Relaxed structures: P4/nmm BiOBr(001) on R-3m NaYS2(10-14)

2 cells of BiOBr(001) on 1 of NaYS2(10-14), with [100] along [1-210]; the film is strained by +1.8% and +0.8% in the plane and −1.5% along its normal. The learned potential PET-MAD placed the film on the substrate, for up to three pairs of terminations. DFT then relaxed up to 6 Å on each side of the interface, with the rest of the substrate held and the rest of the film rigid, and the same atoms of each slab alone.

The interface (12 Bi, 12 Br, 7 Na, 12 O, 14 S and 7 Y atoms), relaxed in r2SCAN+rVV10:
64
Lattice="3.9587 0 0 0 7.9919 0 0 0 56" pbc="T T F"
S 1.982 6.346 7.248
S 1.98 2.053 7.446
Na 0.003 4.247 7.369
Y 0.002 0.126 7.532
S 0 0.292 10.172
Y 1.979 2.21 10.177
Na 1.978 6.169 10.166
S 3.958 4.085 10.267
S 1.979 2.248 12.938
Na 0 0.148 13.009
Y 0 4.144 13.009
S 1.979 6.041 13.079
Na 1.979 2.109 15.821
S 0 4.208 15.75
Y 1.979 6.105 15.821
S 0 0.01 15.892
Y 0 0.074 18.633
Na 0 4.07 18.633
S 1.979 6.169 18.562
S 1.979 1.971 18.704
S 0.001 0.135 21.377
Y 1.981 2.019 21.467
S 0.001 3.929 21.492
Na 1.981 6.038 21.491
S 1.981 2.131 24.215
Y 0.002 4.063 24.159
Na 0.002 7.94 24.208
S 1.982 5.851 24.452
Br 0.006 3.857 27.187
Br 0.006 7.917 27.181
Bi 1.986 1.865 28.679
Bi 1.986 5.9 28.653
O 0.006 1.884 29.911
O 1.986 3.897 29.88
O 0.007 5.889 29.883
O 1.987 7.874 29.896
Bi 0.007 3.89 31.104
Bi 0.007 7.876 31.127
Br 1.987 1.889 32.637
Br 1.987 5.885 32.637
Br 0.007 3.887 35.164
Br 0.007 7.883 35.164
Bi 1.986 1.889 36.688
Bi 1.986 5.885 36.688
O 0.007 1.889 37.919
O 1.987 3.887 37.912
O 0.007 5.885 37.919
O 1.987 7.883 37.912
Bi 0.007 3.887 39.143
Bi 0.007 7.883 39.143
Br 1.987 1.889 40.665
Br 1.987 5.885 40.665
Br 0.007 3.887 43.192
Br 0.007 7.883 43.192
Bi 1.981 1.892 44.711
Bi 1.981 5.888 44.711
O 0.002 1.893 45.94
O 1.98 3.888 45.931
O 0.002 5.889 45.94
O 1.98 7.883 45.931
Bi 3.956 3.885 47.155
Bi 3.956 7.881 47.155
Br 1.98 1.897 48.726
Br 1.98 5.893 48.726

The strained slab of P4/nmm BiOBr(001) alone (12 Bi, 12 Br and 12 O atoms), relaxed in r2SCAN+rVV10:
36
Lattice="3.9587 0 0 0 7.9919 0 0 0 35.84" pbc="T T F"
Br 0.012 3.889 7.11
Br 0.014 7.885 7.112
Bi 1.986 1.883 8.679
Bi 1.987 5.88 8.678
O 0.012 1.886 9.904
O 1.991 3.887 9.894
O 0.012 5.882 9.903
O 1.99 7.882 9.895
Bi 0.012 3.886 11.124
Bi 0.01 7.883 11.123
Br 1.993 1.886 12.641
Br 1.993 5.882 12.641
Br 0.014 3.884 15.168
Br 0.014 7.88 15.168
Bi 1.993 1.885 16.692
Bi 1.993 5.881 16.692
O 0.014 1.886 17.923
O 1.993 3.883 17.915
O 0.014 5.881 17.923
O 1.993 7.879 17.915
Bi 0.014 3.884 19.147
Bi 0.014 7.88 19.147
Br 1.993 1.886 20.669
Br 1.993 5.882 20.669
Br 0.014 3.884 23.196
Br 0.014 7.88 23.196
Bi 1.988 1.888 24.715
Bi 1.988 5.884 24.715
O 0.009 1.889 25.944
O 1.987 3.884 25.935
O 0.009 5.885 25.944
O 1.987 7.88 25.935
Bi 0.004 3.882 27.159
Bi 0.004 7.877 27.159
Br 1.987 1.893 28.73
Br 1.987 5.889 28.73
